Relaxed crystal structures

SrBeAsP (P21/m), relaxed in r2SCAN:
{"group": "P2_1/m", "cell": {"a": 3.896, "b": 3.834, "c": 10.709, "beta": 88.77}, "sites": [["Sr", "2e", 0.2353, 0.25, 0.2658], ["Be", "2e", 0.7498, 0.25, 0.0002], ["P", "2e", 0.2564, 0.25, 0.8864], ["As", "2e", 0.7104, 0.25, 0.4964]]}

Sr2Be2AsP3 (Imm2), relaxed in r2SCAN:
{"group": "Imm2", "cell": {"a": 3.757, "b": 21.396, "c": 3.872}, "sites": [["Sr", "4d", 0, 0.1148, 0], ["Be", "4d", 0, 0.2498, 0.4989], ["P", "4d", 0, 0.3076, -0.0009], ["As", "2a", 0, 0, 0.488], ["P", "2b", 0, 0.5, 0.5887]]}

Sr3Be2P2F4 (I4/mmm), relaxed in r2SCAN:
{"group": "I4/mmm", "cell": {"a": 3.899, "c": 23.577}, "sites": [["Sr", "2a", 0, 0, 0], ["Sr", "4e", 0, 0, 0.3734], ["F", "8g", 0, 0.5, 0.0635], ["P", "4e", 0, 0, 0.1989], ["Be", "4d", 0, 0.5, 0.25]]}
